Relaxed structures: InAs/In0.6875Al0.3125As0.8125Sb0.1875 on InAs(001)

Each layer is strained to the substrate's lattice, and an alloy is one quasirandom cell.

Bulk In0.6875Al0.3125As0.8125Sb0.1875, strained in its (001) plane (5 Al, 13 As, 11 In and 3 Sb atoms), relaxed in r2SCAN+rVV10:
32
Lattice="8.6069 0 0 0 8.6069 0 0 0 11.9564" pbc="T T T"
In 0.092 8.589 0.584
In 4.184 0.08 0.658
Al 0.04 4.298 0.699
In 4.279 4.246 0.782
As 2.12 0.007 2.241
Sb 6.46 0.018 2.208
As 2.025 4.299 2.177
As 6.59 4.284 2.158
In 2.107 2.175 3.736
In 2.12 6.434 3.71
In 6.51 2.24 3.842
In 6.499 6.367 3.808
As 4.267 6.416 5.229
As 4.273 2.196 5.261
As 0.053 6.53 5.343
As 0.045 2.083 5.369
Al 0.12 0.005 6.712
In 4.191 8.595 6.735
In 0.041 4.306 6.795
In 4.258 4.324 6.821
Sb 6.566 8.528 8.221
As 2.022 0.016 8.315
As 6.471 4.378 8.269
As 2.131 4.289 8.373
Al 2.022 6.433 9.623
Al 2.103 2.178 9.701
Al 6.602 6.344 9.715
In 6.479 2.231 9.784
Sb 4.285 6.434 11.017
As 4.164 2.193 11.086
As 0.041 6.311 11.133
As 0.123 2.275 11.2

A superlattice of the two layers (6 Al, 44 As, 42 In and 4 Sb atoms), relaxed in r2SCAN:
96
Lattice="8.6069 0 0 0 8.6069 0 0 0 36.1971" pbc="T T T"
In 4.308 -0.001 0.71
In 0.016 4.314 0.815
In 4.284 4.301 0.78
In 8.598 8.596 0.773
As 2.16 4.307 2.325
As 6.444 4.305 2.29
As 2.167 8.603 2.264
As 6.437 8.605 2.272
In 2.158 2.139 3.806
In 6.449 2.149 3.801
In 2.16 6.468 3.813
In 6.447 6.458 3.805
As 4.305 2.149 5.328
As 8.606 2.147 5.317
As 4.306 6.459 5.335
As 8.605 6.46 5.319
In -0.001 0.001 6.84
In 4.306 0.002 6.847
In 0.001 4.303 6.837
In 4.305 4.302 6.846
As 2.151 0.001 8.358
As 6.457 0.001 8.357
As 2.152 4.303 8.364
As 6.457 4.303 8.364
In 2.154 2.148 9.881
In 6.455 2.146 9.877
In 2.155 6.46 9.879
In 6.455 6.462 9.875
As 4.307 2.137 11.401
As 8.606 2.143 11.393
As 4.307 6.472 11.401
As 8.606 6.467 11.388
In 0.003 -0.001 12.925
In 4.313 4.304 12.891
In 8.598 4.307 12.885
In 4.304 0.001 12.952
As 2.149 4.309 14.372
As 6.459 4.309 14.413
As 2.137 8.606 14.471
As 6.474 8.605 14.468
In 2.128 2.202 15.93
In 2.139 6.409 15.941
In 6.484 2.177 15.954
In 6.473 6.434 15.967
As 4.295 2.194 17.416
As 4.293 6.428 17.439
As 0.014 2.278 17.511
As 0.015 6.324 17.511
In 4.208 0.015 18.874
In 0.08 8.604 18.865
Al 0.001 4.3 18.968
In 4.319 4.301 19
As 2.041 4.298 20.374
As 6.582 4.302 20.437
As 2.145 0.008 20.464
Sb 6.45 0.001 20.476
In 2.121 6.429 21.93
In 2.129 2.182 21.954
In 6.494 2.238 22.083
In 6.502 6.367 22.081
As 4.269 2.198 23.506
As 4.255 6.415 23.469
As 0.054 2.085 23.578
As 0.069 6.528 23.581
Al 0.128 0.01 24.929
In 0.045 4.3 25.02
In 4.186 8.594 24.967
In 4.252 4.325 25.056
Sb 6.572 8.527 26.435
As 2.018 0.018 26.536
As 6.472 4.376 26.492
As 2.127 4.286 26.602
Al 2.017 6.436 27.836
Al 2.1 2.173 27.918
Al 6.604 6.346 27.93
In 6.48 2.226 28.002
Sb 4.281 6.445 29.219
As 4.159 2.182 29.293
As 0.043 6.314 29.345
As 0.126 2.272 29.416
In 4.175 0.079 30.833
In 0.089 8.587 30.758
In 4.266 4.248 30.92
Al 0.047 4.3 30.858
As 2.033 4.302 32.345
As 6.575 4.281 32.266
Sb 6.458 0.016 32.376
As 2.112 8.605 32.423
In 2.109 2.175 33.906
In 6.475 6.335 33.93
In 2.133 6.428 33.901
In 6.5 2.268 33.97
As 4.289 2.187 35.409
As 4.296 6.416 35.414
As 0.018 2.175 35.5
As 0.007 6.432 35.461
